Relaxed structures from a DFT study of interstitial Ni at the threading screw (c-type) dislocation in GaN (P63mc)

They can include metastable forms and reference structures, such as a clean host or a free molecule. Learned potentials proposed many of the starting structures, and made any amorphous part.

The defect in the dipole's cell (Ga336N336Ni), relaxed in r2SCAN:
673
Lattice="17.5781 -19.2567 2.5678 20.6375 19.2567 -2.5087 0 0 10.3674" pbc="T T T"
N 16.973 10.523 -1.361
N 15.388 13.282 -1.431
N 20.148 10.542 -1.253
N 23.316 10.566 -1.299
N 24.894 13.34 -1.285
N 18.562 13.293 -1.214
N 21.726 13.322 -1.166
N 20.123 16.079 -0.958
N 23.292 16.098 -0.99
Ga 13.752 8.688 -0.938
Ga 26.51 8.757 -0.861
Ga 15.35 11.438 -0.83
Ga 15.347 5.944 -0.671
Ga 24.918 5.995 -0.658
Ga 16.944 8.694 -0.7
Ga 23.328 8.731 -0.659
Ga 24.921 11.49 -0.721
Ga 20.139 8.71 -0.604
Ga 18.543 11.444 -0.637
Ga 21.732 11.469 -0.6
Ga 16.948 14.18 -0.612
Ga 18.545 5.959 -0.517
Ga 21.736 5.975 -0.511
Ga 20.13 14.207 -0.472
Ga 23.32 14.227 -0.508
Ga 16.957 3.211 -0.335
Ga 20.149 3.223 -0.284
Ga 23.329 3.24 -0.344
Ga 18.522 16.946 -0.259
N 4.247 3.24 -0.245
Ga 21.704 16.965 -0.227
Ga 12.197 0.466 0.018
Ga 15.387 0.47 -0.012
Ga 18.573 0.472 -0.002
Ga 21.749 0.482 0.001
N 7.492 3.226 0.058
N 9.26 0.392 0.236
Ga 2.633 2.288 0.242
N 32.892 3.282 0.18
Ga 23.386 -2.267 0.355
Ga 5.825 2.286 0.357
Ga 13.827 -2.274 0.485
Ga 34.5 2.267 0.454
N 9.05 5.939 0.493
Ga 26.565 -2.257 0.556
N 31.246 5.985 0.557
Ga 31.296 2.288 0.702
N 10.618 8.684 0.675
Ga 24.979 -5.029 0.751
N 8.946 -3.132 0.785
N 10.738 3.208 0.801
N 29.604 3.236 0.784
N 29.661 8.747 0.778
N 7.429 -5.909 0.934
Ga 12.245 -5.007 0.922
Ga 10.634 -2.233 0.944
Ga 9.049 2.383 0.87
Ga 7.392 5.026 0.87
Ga 32.903 5.072 0.956
N 12.222 5.933 0.958
N 28.073 5.981 0.99
N 13.794 8.679 1.017
Ga 28.147 -5.039 1.13
N 31.404 -3.194 1.07
Ga 8.983 7.767 1.136
N 26.486 8.743 1.094
N 15.394 11.415 1.122
Ga 10.652 -7.747 1.168
N 24.9 11.504 1.233
N 5.812 -3.155 1.322
N 15.375 5.911 1.286
N 24.911 5.956 1.297
N 16.969 8.673 1.254
N 20.146 8.694 1.349
N 23.319 8.721 1.295
N 18.566 11.434 1.316
N 17.004 14.154 1.34
Ga 29.742 -7.805 1.411
Ga 9.062 -4.969 1.377
Ga 29.723 -2.282 1.409
N 13.802 3.132 1.43
N 26.515 3.166 1.365
Ga 10.583 5.018 1.382
Ga 29.721 5.051 1.415
N 18.557 5.926 1.438
N 21.738 5.942 1.443
N 21.73 11.477 1.354
N 23.31 14.257 1.446
Ga 7.475 -7.751 1.519
N 34.554 -3.206 1.466
Ga 12.164 7.775 1.518
N 20.143 14.229 1.482
Ga 31.332 -5.055 1.631
N 28.253 0.349 1.631
N 16.976 3.162 1.622
N 23.342 3.181 1.613
Ga 28.115 7.823 1.587
Ga 13.757 10.517 1.617
N 7.161 -0.364 1.668
N 20.16 3.176 1.672
Ga 26.523 10.578 1.735
N 18.551 16.983 1.699
N 21.714 17.005 1.728
Ga 5.874 -5.02 1.794
N 4.162 -0.386 1.811
N 32.924 -0.427 1.838
Ga 26.537 5.052 1.844
Ga 15.35 7.772 1.822
Ga 15.37 13.231 1.797
Ga 7.395 -2.245 1.895
N 1.024 -0.407 1.858
N 36.081 -0.418 1.915
N 29.542 -0.347 1.935
N 15.415 0.395 1.944
N 24.972 0.408 1.923
Ga 28.164 2.291 1.869
Ga 13.753 5.022 1.857
Ga 24.934 7.812 1.865
Ga 16.955 10.511 1.87
Ga 23.337 10.56 1.932
Ga 24.928 13.325 1.943
N 12.251 0.289 1.974
N 18.591 0.419 1.953
N 21.776 0.424 1.957
Ga 12.23 2.219 2.049
Ga 18.549 7.782 1.987
Ga 21.745 7.798 2.002
Ga 20.15 10.531 1.98
Ga 18.564 13.248 2.021
Ga 32.934 -2.35 2.074
Ga 16.954 5.037 2.087
Ga 23.345 5.056 2.089
Ga 21.738 13.299 2.064
Ga 4.247 -2.274 2.192
N 20.209 -2.324 2.25
N 2.617 2.353 2.198
Ga 20.151 5.047 2.157
Ga 23.321 16.06 2.238
N 15.414 -16.014 2.345
N 18.614 -16.018 2.267
N 17.018 -2.332 2.276
N 23.406 -2.329 2.314
Ga 8.804 0.348 2.312
Ga 15.384 2.288 2.311
Ga 24.953 2.309 2.275
N 5.802 2.382 2.307
Ga 20.133 16.037 2.271
N 13.838 -2.356 2.437
Ga 18.569 2.3 2.389
Ga 21.759 2.307 2.388
N 34.453 2.341 2.417
N 17.008 -13.278 2.532
N 20.212 -13.283 2.521
N 18.616 -5.065 2.483
N 21.809 -5.066 2.518
N 26.628 -2.384 2.532
N 18.612 -10.542 2.619
N 17.017 -7.8 2.642
N 20.213 -7.805 2.615
N 15.422 -5.071 2.592
Ga 31.355 0.425 2.595
Ga 2.599 0.464 2.596
Ga 5.714 0.477 2.59
N 13.815 -13.252 2.717
N 23.422 -13.297 2.69
N 21.814 -10.55 2.682
N 15.416 -10.53 2.714
N 23.409 -7.813 2.74
N 24.998 -5.073 2.706
Ga 26.552 -0.467 2.683
Ga 17.008 -0.449 2.695
Ga 20.185 -0.444 2.692
Ga 23.368 -0.438 2.708
Ga 34.5 0.436 2.672
Ga 37.658 0.452 2.674
Ga 17.026 -16.972 2.823
N 13.817 -7.801 2.817
Ga 13.847 -0.454 2.752
N 8.964 2.273 2.828
N 31.251 2.312 2.781
N 7.42 5.057 2.823
N 25.01 -10.57 2.903
N 12.234 -5.08 2.874
N 10.679 -2.415 2.904
N 32.851 5.078 2.903
N 12.208 -10.517 2.955
N 26.588 -7.841 3.005
Ga 18.617 -3.196 2.973
Ga 21.798 -3.193 2.997
Ga 4.2 3.213 2.983
Ga 18.61 -14.218 3.079
N 10.612 -7.756 3.125
N 28.168 -5.156 3.081
Ga 15.446 -3.201 3.07
Ga 10.716 -0.529 3.109
N 9.029 7.758 3.094
Ga 15.429 -14.214 3.171
Ga 21.792 -14.223 3.153
Ga 20.202 -11.465 3.248
Ga 20.207 -5.95 3.176
Ga 17.031 -5.95 3.21
Ga 24.981 -3.188 3.15
Ga 17.022 -11.461 3.262
Ga 18.616 -8.706 3.264
Ga 21.794 -8.712 3.317
Ga 23.381 -5.954 3.29
N 9.01 -4.98 3.337
N 29.841 -2.656 3.328
Ga 7.375 3.178 3.272
Ga 32.856 3.188 3.32
N 10.627 4.967 3.343
Ga 23.38 -11.477 3.398
Ga 13.842 -11.437 3.433
Ga 15.437 -8.7 3.364
N 29.783 -7.832 3.366
Ga 13.856 -5.959 3.399
Ga 12.303 -3.23 3.373
N 29.658 5.015 3.373
Ga 24.963 -8.735 3.52
N 7.434 -7.743 3.476
N 12.206 7.743 3.477
N 28.076 7.803 3.541
Ga 12.243 -8.684 3.601
Ga 26.528 -6.002 3.57
N 31.411 -5.131 3.579
Ga 28.119 -3.341 3.624
N 13.792 10.514 3.573
Ga 10.656 -11.443 3.735
Ga 10.656 -5.918 3.744
Ga 8.979 5.919 3.718
N 26.49 10.573 3.689
Ga 28.146 -8.735 3.841
N 5.844 -4.972 3.752
N 28.009 2.262 3.834
N 13.799 4.982 3.814
N 26.475 5.041 3.797
Ga 31.296 5.963 3.786
N 15.381 7.756 3.778
N 24.903 7.804 3.818
N 16.97 10.525 3.824
N 15.38 13.286 3.751
Ga 9.065 -8.677 3.931
N 7.426 -2.164 3.854
Ga 29.549 -0.885 3.873
N 18.559 7.774 3.939
Ga 10.572 8.687 3.904
N 20.146 10.545 3.932
N 23.317 10.563 3.885
N 24.895 13.335 3.899
Ga 29.742 -6.002 3.983
Ga 9.078 -3.155 3.99
N 33.049 -2.446 4.006
N 12.242 2.178 3.993
Ga 10.563 3.135 3.994
Ga 29.711 3.171 3.997
N 16.972 5.009 4.041
N 23.316 5.038 4.042
N 21.733 7.791 3.954
Ga 29.704 8.736 4.005
N 18.552 13.3 3.975
N 21.722 13.324 4.018
N 4.252 -2.228 4.148
N 20.147 5.025 4.11
Ga 7.477 -5.918 4.161
N 24.89 2.279 4.227
Ga 12.155 5.925 4.186
Ga 28.115 5.975 4.201
Ga 13.752 8.688 4.246
N 20.108 16.087 4.226
N 23.287 16.098 4.195
Ga 31.362 -3.332 4.308
N 15.386 2.247 4.264
N 18.564 2.266 4.343
N 21.735 2.275 4.341
Ga 26.522 8.737 4.319
N 31.308 -0.237 4.387
Ga 15.346 11.441 4.353
Ga 5.893 -3.169 4.547
N 2.639 0.504 4.549
N 5.843 0.538 4.522
Ga 15.347 5.944 4.513
Ga 24.929 5.987 4.524
Ga 16.944 8.695 4.484
Ga 23.332 8.728 4.524
Ga 18.539 11.448 4.55
Ga 24.924 11.483 4.461
N 16.977 -0.487 4.65
N 20.156 -0.482 4.645
N 26.358 -0.514 4.634
N 34.492 0.48 4.628
N 37.668 0.495 4.63
Ga 26.52 3.253 4.586
Ga 20.14 8.711 4.58
Ga 21.732 11.47 4.584
Ga 16.934 14.189 4.583
Ga 34.573 -3.329 4.712
N 13.776 -0.503 4.708
N 23.303 -0.483 4.66
Ga 13.745 3.198 4.652
Ga 18.545 5.959 4.667
Ga 21.739 5.975 4.672
Ga 20.124 14.212 4.712
Ga 23.318 14.226 4.676
N 17.005 -16.915 4.782
Ga 27.966 0.499 4.81
Ga 16.957 3.212 4.849
Ga 23.335 3.241 4.837
N 18.599 -3.223 4.928
Ga 33.051 -0.725 4.927
Ga 7.501 -0.399 4.907
N 4.243 3.241 4.94
Ga 20.149 3.224 4.9
Ga 18.5 16.96 4.922
N 18.603 -14.172 5.033
N 15.393 -3.224 5.026
N 21.799 -3.226 4.953
Ga 4.252 -0.446 5.045
Ga 21.695 16.967 4.958
N 15.407 -14.178 5.127
N 21.798 -14.167 5.106
N 20.209 -5.964 5.13
N 24.998 -3.236 5.11
Ga 1.052 -0.46 5.088
Ga 36.089 -0.477 5.148
N 10.461 -0.4 5.09
N 17.006 -11.437 5.215
N 20.206 -11.438 5.2
N 18.609 -8.699 5.217
N 17.006 -5.958 5.164
N 23.41 -5.974 5.246
Ga 12.196 0.465 5.203
Ga 15.385 0.47 5.172
Ga 18.568 0.472 5.181
Ga 21.735 0.483 5.185
Ga 24.871 0.507 5.15
N 7.491 3.228 5.243
N 15.407 -8.692 5.317
N 21.811 -8.709 5.271
N 12.166 -3.196 5.336
N 32.804 3.323 5.309
N 23.406 -11.455 5.352
N 13.807 -11.429 5.386
N 13.797 -5.951 5.355
N 9.259 0.392 5.42
Ga 2.627 2.29 5.425
Ga 18.601 -16.049 5.496
N 25.007 -8.734 5.477
N 26.598 -5.991 5.529
Ga 17.009 -2.278 5.505
Ga 20.194 -2.276 5.478
Ga 23.375 -2.268 5.541
Ga 5.823 2.287 5.541
Ga 15.419 -16.058 5.579
N 12.201 -8.686 5.558
N 28.195 -3.241 5.587
Ga 34.42 2.289 5.626
N 10.611 -11.45 5.693
N 10.59 -5.921 5.704
Ga 18.613 -5.029 5.713
Ga 21.796 -5.031 5.748
Ga 13.825 -2.275 5.669
Ga 26.543 -2.256 5.742
N 9.051 5.944 5.677
N 31.23 6.008 5.745
Ga 17.015 -13.296 5.761
Ga 20.194 -13.295 5.75
Ga 18.61 -10.539 5.849
N 28.194 -8.744 5.799
Ga 20.205 -7.785 5.846
Ga 15.428 -5.028 5.823
Ga 13.842 -13.286 5.937
Ga 23.375 -13.306 5.918
Ga 15.43 -10.531 5.943
Ga 21.792 -10.545 5.913
N 9.021 -8.685 5.887
Ga 17.023 -7.78 5.872
N 29.781 -5.98 5.942
Ga 24.971 -5.032 5.936
N 10.621 8.697 5.86
Ga 13.836 -7.776 6.048
Ga 23.387 -7.794 5.97
N 8.944 -3.135 5.969
N 10.737 3.21 5.985
N 29.565 3.294 5.963
N 29.653 8.757 5.961
Ga 24.976 -10.565 6.133
N 7.429 -5.914 6.117
Ga 12.244 -5.01 6.106
Ga 10.632 -2.235 6.128
Ga 30.917 0.336 6.092
Ga 9.048 2.385 6.054
Ga 7.393 5.029 6.054
Ga 32.91 5.121 6.118
N 12.222 5.938 6.142
Ga 12.242 -10.527 6.18
Ga 26.56 -7.808 6.239
N 31.339 -3.191 6.246
N 28.031 6.015 6.153
N 13.794 8.69 6.201
Ga 28.128 -5.048 6.325
Ga 8.987 7.774 6.321
N 26.474 8.756 6.273
N 15.39 11.439 6.307
Ga 10.651 -7.754 6.351
Ga 31.312 2.658 6.375
N 16.966 8.683 6.438
N 24.894 11.508 6.416
N 5.809 -3.157 6.506
N 26.495 3.189 6.541
N 15.374 5.915 6.469
N 24.899 5.965 6.479
N 20.141 8.703 6.533
N 23.313 8.726 6.477
N 18.556 11.457 6.501
N 21.726 11.481 6.537
N 16.98 14.218 6.533
Ga 29.737 -7.809 6.595
Ga 9.062 -4.973 6.56
Ga 29.648 -2.34 6.649
N 13.801 3.134 6.613
Ga 10.583 5.021 6.565
Ga 29.669 5.125 6.594
N 18.554 5.93 6.621
N 21.731 5.948 6.626
N 23.307 14.258 6.629
Ga 7.477 -7.758 6.702
N 34.512 -3.193 6.668
Ga 12.165 7.781 6.702
N 20.14 14.235 6.664
Ga 31.321 -5.056 6.805
N 28.115 0.369 6.769
N 16.975 3.164 6.806
N 23.334 3.188 6.793
Ga 28.1 7.845 6.769
Ga 13.758 10.531 6.801
N 7.158 -0.366 6.851
N 32.832 -0.433 6.928
N 20.156 3.179 6.855
Ga 26.517 10.586 6.918
N 18.558 16.996 6.873
N 21.714 17.004 6.912
Ga 5.873 -5.023 6.977
N 1.009 -0.405 7.042
N 4.156 -0.386 6.995
N 29.371 -0.372 6.991
Ga 13.753 5.025 7.04
Ga 26.521 5.069 7.034
Ga 15.348 7.777 7.006
Ga 24.927 7.82 7.048
Ga 15.365 13.258 6.985
Ga 7.393 -2.247 7.079
N 36.034 -0.397 7.104
N 15.414 0.396 7.128
N 18.589 0.42 7.137
N 21.77 0.427 7.142
N 24.957 0.421 7.112
Ga 28.126 2.315 7.073
Ga 16.95 10.523 7.054
Ga 23.333 10.564 7.115
Ga 24.926 13.328 7.127
N 12.25 0.29 7.158
Ga 12.23 2.22 7.232
Ga 18.546 7.788 7.17
Ga 21.739 7.804 7.185
Ga 20.142 10.542 7.162
Ga 18.546 13.28 7.202
Ga 21.733 13.302 7.247
Ga 32.878 -2.31 7.286
Ga 16.952 5.039 7.271
Ga 20.147 5.05 7.341
Ga 23.337 5.062 7.272
Ga 4.243 -2.275 7.376
N 20.211 -2.324 7.434
N 2.614 2.353 7.381
Ga 23.32 16.061 7.421
N 15.378 -16.026 7.537
N 18.601 -16.02 7.452
N 17.019 -2.332 7.46
N 23.412 -2.324 7.5
Ga 8.802 0.347 7.495
Ga 15.383 2.289 7.494
Ga 24.941 2.319 7.459
N 5.801 2.381 7.49
Ga 20.129 16.039 7.452
N 13.838 -2.355 7.621
Ga 18.567 2.301 7.573
Ga 21.755 2.31 7.571
N 34.425 2.383 7.589
N 17.004 -13.282 7.715
N 20.211 -13.283 7.705
N 18.618 -5.064 7.666
N 21.814 -5.064 7.703
N 26.645 -2.341 7.721
N 18.612 -10.543 7.803
N 17.019 -7.799 7.824
N 20.216 -7.804 7.799
N 15.423 -5.07 7.776
Ga 2.591 0.463 7.779
Ga 5.711 0.476 7.773
N 23.423 -13.292 7.875
N 13.821 -13.237 7.891
N 15.418 -10.525 7.895
N 21.816 -10.547 7.867
N 23.415 -7.805 7.924
N 25.011 -5.057 7.891
Ga 13.846 -0.453 7.936
Ga 17.007 -0.449 7.879
Ga 20.183 -0.443 7.876
Ga 23.364 -0.433 7.892
Ga 26.544 -0.435 7.89
Ga 34.417 0.456 7.861
Ga 37.636 0.455 7.858
Ga 17.006 -16.971 8.008
N 13.818 -7.799 8.001
N 8.963 2.273 8.011
N 7.421 5.058 8.007
N 25.017 -10.557 8.089
N 12.206 -10.512 8.137
N 12.234 -5.079 8.057
N 10.679 -2.415 8.088
Ni 31.757 0.997 8.05
N 32.875 5.166 8.075
N 26.605 -7.803 8.194
Ga 18.619 -3.195 8.157
Ga 21.804 -3.19 8.181
Ga 4.199 3.212 8.166
Ga 18.608 -14.219 8.262
Ga 21.792 -14.22 8.337
N 10.611 -7.753 8.308
N 28.21 -5.045 8.285
Ga 15.446 -3.2 8.254
Ga 25.004 -3.174 8.331
Ga 10.716 -0.528 8.292
N 31.175 2.729 8.295
N 9.031 7.76 8.278
Ga 15.423 -14.215 8.355
Ga 17.021 -11.461 8.445
Ga 20.203 -11.464 8.431
Ga 18.618 -8.706 8.448
Ga 17.033 -5.948 8.393
Ga 20.211 -5.949 8.36
Ga 15.44 -8.696 8.546
Ga 21.799 -8.708 8.501
Ga 23.393 -5.946 8.474
N 9.009 -4.979 8.521
Ga 7.375 3.178 8.455
N 10.628 4.968 8.527
N 29.603 5.142 8.546
Ga 23.385 -11.47 8.582
Ga 13.846 -11.423 8.615
N 29.787 -7.803 8.552
Ga 13.857 -5.957 8.582
Ga 12.303 -3.229 8.556
N 29.946 -2.389 8.605
Ga 32.954 3.331 8.62
Ga 24.977 -8.715 8.704
N 7.431 -7.738 8.659
N 12.207 7.744 8.66
N 28.057 7.845 8.725
Ga 12.243 -8.678 8.784
Ga 26.565 -5.949 8.752
N 31.416 -5.071 8.76
Ga 28.218 -3.198 8.843
N 13.795 10.515 8.756
Ga 10.652 -11.423 8.924
Ga 10.656 -5.916 8.928
N 5.842 -4.971 8.935
Ga 8.979 5.92 8.902
N 26.484 10.588 8.873
Ga 28.153 -8.719 9.026
N 7.427 -2.165 9.037
Ga 29.909 -0.468 8.998
N 27.976 2.297 9.009
N 13.799 4.982 8.997
N 26.464 5.061 8.99
Ga 31.288 5.996 8.966
N 15.381 7.756 8.961
N 24.897 7.813 9.003
Ga 9.062 -8.669 9.115
N 18.559 7.773 9.123
N 21.731 7.791 9.137
Ga 10.574 8.689 9.087
Ga 29.756 -5.967 9.168
Ga 9.079 -3.154 9.173
N 33.005 -2.242 9.237
N 12.243 2.178 9.176
Ga 10.564 3.135 9.178
Ga 29.578 3.333 9.224
N 16.971 5.009 9.225
N 23.31 5.039 9.226
Ga 29.7 8.752 9.189
Ga 7.476 -5.915 9.345
N 4.252 -2.228 9.331
N 20.145 5.025 9.294
N 15.386 2.248 9.448
N 24.88 2.282 9.412
Ga 12.155 5.925 9.369
Ga 28.084 6.031 9.403
Ga 31.393 -3.275 9.506
N 18.564 2.265 9.527
N 21.734 2.274 9.525
Ga 5.893 -3.168 9.73
N 2.645 0.504 9.731
N 5.846 0.537 9.705
N 16.981 -0.486 9.834
N 20.165 -0.48 9.83
N 23.329 -0.48 9.845
N 34.534 0.5 9.826
N 37.683 0.498 9.811
Ga 13.745 3.198 9.836
Ga 26.5 3.258 9.774
Ga 34.531 -3.232 9.883
N 13.778 -0.502 9.892
N 26.44 -0.484 9.851
N 31.418 0.574 9.874
N 17.001 -16.911 9.964
Ga 28.093 0.479 10.022
N 18.602 -3.22 10.111
N 21.806 -3.223 10.137
Ga 7.503 -0.399 10.09
N 18.604 -14.171 10.216
N 15.395 -3.222 10.21
Ga 32.929 -0.481 10.235
Ga 4.256 -0.446 10.228
N 15.409 -14.165 10.31
N 21.799 -14.167 10.289
N 17.009 -5.954 10.347
N 20.213 -5.961 10.314
N 25.015 -3.227 10.292
Ga 1.059 -0.46 10.269
Ga 36.1 -0.478 10.319
N 10.462 -0.399 10.273
Ga 24.908 0.507 10.33
N 17.01 -11.431 10.398
N 20.209 -11.437 10.384
N 18.612 -8.697 10.401
N 23.417 -5.969 10.43
N 23.409 -11.453 10.535
N 15.412 -8.681 10.5
N 21.814 -8.706 10.454
N 13.799 -5.946 10.538
N 12.167 -3.193 10.519
N 13.818 -11.397 10.568
Ga 18.6 -16.048 10.679
N 12.203 -8.674 10.74
N 25.012 -8.728 10.659
N 26.614 -5.975 10.708
Ga 17.011 -2.277 10.689
Ga 20.199 -2.276 10.662
Ga 15.424 -16.05 10.753
N 28.247 -3.202 10.785
Ga 17.021 -13.291 10.945
Ga 20.196 -13.294 10.934
N 10.611 -11.419 10.879
N 10.591 -5.916 10.887
Ga 18.616 -5.026 10.897
Ga 21.8 -5.029 10.931
Ga 18.613 -10.536 11.033
N 28.199 -8.739 10.982
Ga 20.208 -7.783 11.029
Ga 15.431 -5.025 11.006
Ga 23.376 -13.305 11.101
Ga 13.866 -13.24 11.13
Ga 15.441 -10.516 11.129
Ga 21.794 -10.544 11.096
N 9.02 -8.672 11.071
Ga 17.028 -7.774 11.056
N 29.799 -5.972 11.124
Ga 13.839 -7.769 11.232
Ga 23.39 -7.792 11.153
Ga 24.978 -10.563 11.315
Ga 12.246 -10.511 11.366
Ga 26.565 -7.802 11.418
